Relaxed structures: CuMn2Ge2

One point defect at a time was put into CuMn2Ge2: Cu interstitial; C interstitial. The perfect cell has 30 atoms. Its lattice was held, and the atoms relaxed.

CuMn2Ge2 (Pmma), spin-polarized, relaxed in r2SCAN:
{"group": "Pmma", "cell": {"a": 5.087, "b": 4.024, "c": 6.93}, "sites": [["Cu", "2d", 0, 0.5, 0.5], ["Ge", "2e", 0.25, 0, 0.6907], ["Ge", "2f", 0.25, 0.5, 0.1208], ["Mn", "2a", 0, 0, 0], ["Mn", "2e", 0.25, 0, 0.339]]}

CuMn2Ge2 (Pmma), spin-polarized, relaxed in PBEsol:
{"group": "Pmma", "cell": {"a": 4.962, "b": 3.979, "c": 6.684}, "sites": [["Cu", "2d", 0, 0.5, 0.5], ["Ge", "2e", 0.25, 0, 0.6942], ["Ge", "2f", 0.25, 0.5, 0.12], ["Mn", "2a", 0, 0, 0], ["Mn", "2e", 0.25, 0, 0.3388]]}

A neutral Cu interstitial in CuMn2Ge2 (Pmma), 30-atom cell, spin-polarized, relaxed in r2SCAN:
31
Lattice="-5.0869 -4.0239 0 0 0 -6.9303 5.0869 -8.0477 0" pbc="T T T"
Mn -2.525 -8.038 -6.919
Mn 0.009 -4.034 -6.919
Ge -1.258 -6.036 -6.115
Ge 3.78 -6.036 -6.13
Ge -1.21 -2.011 -6.13
Cu 1.285 -10.06 -5.466
Ge 1.29 -7.73 -4.822
Ge -3.806 -4.341 -4.822
Ge 1.285 -4.024 -4.78
Mn -1.222 -8.063 -4.595
Mn 3.829 -8.048 -4.584
Mn -1.295 -4.009 -4.595
Cu -2.507 -6.084 -3.456
Cu -0.01 -5.988 -3.456
Cu 2.557 -5.992 -3.471
Cu 0.014 -2.056 -3.471
Cu -0.033 -10.065 -3.283
Cu -2.484 -2.006 -3.283
Mn 1.275 -7.987 -2.376
Mn -3.792 -4.084 -2.376
Mn 1.285 -4.024 -2.329
Ge -1.272 -8.037 -2.145
Ge 3.829 -8.048 -2.148
Ge -1.245 -4.035 -2.145
Ge 1.285 -10.06 -1.018
Ge -3.801 -6.046 -0.821
Ge 1.284 -6.026 -0.821
Mn 0.016 -12.05 -0.019
Mn 0.025 -8.059 -0.025
Mn 2.555 -8.069 -0.019
Mn -2.542 -4.013 -0.025

A neutral Cu interstitial in CuMn2Ge2 (Pmma), 30-atom cell, spin-polarized, relaxed in PBEsol:
31
Lattice="-4.9622 -3.9788 0 0 0 -6.6841 4.9622 -7.9576 0" pbc="T T T"
Mn -2.467 -7.955 -6.669
Mn 0.013 -3.981 -6.669
Ge -1.227 -5.968 -5.906
Ge 3.669 -5.969 -5.902
Ge -1.162 -1.989 -5.902
Cu 1.254 -9.947 -5.376
Ge 1.256 -7.662 -4.645
Ge -3.711 -4.274 -4.644
Ge 1.254 -3.979 -4.624
Mn -1.204 -7.955 -4.422
Mn 3.735 -7.958 -4.415
Mn -1.25 -3.982 -4.422
Cu -0.016 -9.95 -3.26
Cu -2.452 -6.013 -3.312
Cu -0.003 -5.923 -3.312
Cu 2.502 -5.924 -3.32
Cu -2.438 -1.987 -3.26
Cu 0.005 -2.034 -3.32
Mn 1.251 -7.907 -2.275
Mn -3.706 -4.03 -2.275
Mn 1.254 -3.979 -2.235
Ge 3.735 -7.958 -2.043
Ge -1.232 -7.948 -2.037
Ge -1.223 -3.988 -2.037
Ge 1.254 -9.947 -1.047
Ge -3.698 -5.972 -0.79
Ge 1.243 -5.964 -0.79
Mn 0.016 -11.919 -0.003
Mn 0.019 -7.973 -0.003
Mn 2.491 -7.975 -0.003
Mn -2.474 -3.963 -0.003

A neutral C interstitial in CuMn2Ge2 (Pmma), 30-atom cell, spin-polarized, relaxed in r2SCAN:
31
Lattice="-5.0869 -4.0239 0 0 0 -6.9303 5.0869 -8.0477 0" pbc="T T T"
Mn -0.037 -11.897 -6.896
Mn -0.038 -8.156 -6.866
Mn 2.512 -7.988 -6.895
Mn -2.587 -7.939 -6.866
Mn -2.588 -4.199 -6.896
Mn -0.05 -4.083 -6.895
Ge -1.313 -2.012 -6.51
Ge -1.214 -6.051 -5.956
Ge 3.675 -6.021 -5.956
Ge -3.856 -4.024 -4.754
Ge 1.226 -8.05 -4.739
Ge 1.235 -4.021 -4.739
Mn 3.78 -8.194 -4.53
Mn -1.313 -8.048 -4.513
Mn -1.319 -3.877 -4.53
C -1.313 -2.012 -4.529
Cu -0.054 -10.072 -3.553
Cu 2.498 -6.063 -3.577
Cu -2.571 -6.023 -3.553
Cu -0.036 -6.009 -3.577
Cu 2.405 -10.016 -3.17
Cu 0.057 -2.056 -3.17
Mn 1.205 -7.946 -2.293
Mn 1.256 -4.125 -2.293
Mn -3.856 -4.024 -2.316
Ge -1.313 -8.048 -2.084
Ge 3.769 -7.815 -2.1
Ge -1.307 -4.256 -2.1
Ge 1.365 -10.042 -0.84
Ge 1.097 -2.03 -0.84
Ge 1.231 -6.036 -0.676

A neutral C interstitial in CuMn2Ge2 (Pmma), 30-atom cell, spin-polarized, relaxed in PBEsol:
31
Lattice="-4.9622 -3.9788 0 0 0 -6.6841 4.9622 -7.9576 0" pbc="T T T"
Mn -0.022 -11.883 -6.68
Mn 2.431 -7.907 -6.668
Mn -2.539 -4.032 -6.68
Mn -0.029 -4.029 -6.668
Mn -0.047 -7.954 -6.625
Mn 2.448 -3.983 -6.625
Ge -1.281 -1.989 -6.356
Ge -1.272 -5.958 -5.8
Ge 3.673 -5.978 -5.8
Ge 1.209 -7.937 -4.601
Ge -3.762 -3.979 -4.613
Ge 1.192 -3.999 -4.601
Mn 3.699 -8.168 -4.374
Mn -1.281 -7.958 -4.371
Mn -1.298 -3.769 -4.374
C -1.281 -1.989 -4.34
Cu -0.078 -9.972 -3.404
Cu 2.432 -6.008 -3.396
Cu -2.483 -5.944 -3.404
Cu -0.03 -5.928 -3.396
Cu 2.323 -9.913 -3.019
Cu 0.078 -2.023 -3.019
Mn 1.134 -7.906 -2.218
Mn -3.762 -3.979 -2.206
Mn 1.267 -4.03 -2.218
Ge -1.281 -7.958 -1.99
Ge 3.662 -7.77 -2.015
Ge -1.261 -4.166 -2.015
Ge 1.178 -9.917 -0.731
Ge 1.201 -5.968 -0.718
Ge 1.223 -2.02 -0.731
